Relaxed surfaces of CaYAlO4 (I4mm)

Miller indices refer to the conventional cell with roughly a = 3.7 Å, c = 11.9 Å. A slab's termination, or an adsorbate's site, needn't be the most stable one. Unless it was free, the lattice is the bulk crystal's, which may come from another functional.

A (110) slab (4 Al, 4 Ca, 16 O and 4 Y atoms), relaxed in r2SCAN+rVV10 with the first 12 atoms held:
28
Lattice="5.1316 0 0 -2.5658 5.8912 0 0 0 25.5633" pbc="T T F"
Ca 2.566 0.005 11.499
Al 0 1.626 11.499
Y 2.566 3.359 11.499
O 0 3.667 11.499
O 2.566 5.581 11.499
O 1.283 1.755 12.782
O 3.849 1.755 12.782
Ca 0 0.005 14.065
Al 2.566 1.626 14.065
Y 0 3.359 14.065
O 2.566 3.667 14.065
O 0 5.581 14.065
O 0.929 1.859 7.869
Al 2.392 1.677 8.924
O 0.068 5.687 8.874
Ca -2.554 5.883 8.891
Y 0.002 3.424 9.031
O 2.734 3.603 9.014
O 3.944 1.702 10.055
O 1.371 1.767 10.361
O 3.937 1.767 15.202
O 1.378 1.702 15.508
Y 2.568 3.424 16.532
O 0.169 3.603 16.549
Al -0.174 1.677 16.639
O 2.634 5.687 16.689
Ca 0.012 5.883 16.673
O 3.495 1.859 17.695

A (110) slab (6 Al, 6 Ca, 24 O and 6 Y atoms), relaxed in r2SCAN+rVV10 with the first 16 atoms held:
42
Lattice="5.1316 0 0 -2.5658 5.8912 0 0 0 30.6949" pbc="T T F"
O 1.283 1.755 12.782
O 3.849 1.755 12.782
Ca 0 0.005 14.065
Al 2.566 1.626 14.065
Y 0 3.359 14.065
O 2.566 3.667 14.065
O 0 5.581 14.065
O 1.283 1.755 15.347
O 3.849 1.755 15.347
Ca 2.566 0.005 16.63
Al 0 1.626 16.63
Y 2.566 3.359 16.63
O 0 3.667 16.63
O 2.566 5.581 16.63
O 1.283 1.755 17.913
O 3.849 1.755 17.913
O 0.933 1.857 7.866
Al 2.397 1.674 8.919
O 0.069 5.683 8.858
Ca -2.549 5.874 8.855
Y 0.002 3.422 9.037
O 2.764 3.593 9.002
O 3.95 1.673 10.051
O 1.383 1.779 10.36
Ca 2.593 0.026 11.492
Al 0.007 1.592 11.485
Y 2.629 3.36 11.503
O -0.069 3.674 11.465
O 2.552 5.576 11.511
Ca 0.027 0.026 19.203
Al 2.573 1.592 19.21
Y 0.063 3.36 19.192
O 2.497 3.674 19.23
O -0.014 5.576 19.184
O 3.949 1.779 20.334
O 1.384 1.673 20.644
Y 2.568 3.422 21.658
O 0.198 3.593 21.693
Al -0.169 1.674 21.776
O 2.635 5.683 21.837
Ca 0.017 5.874 21.84
O 3.499 1.857 22.829
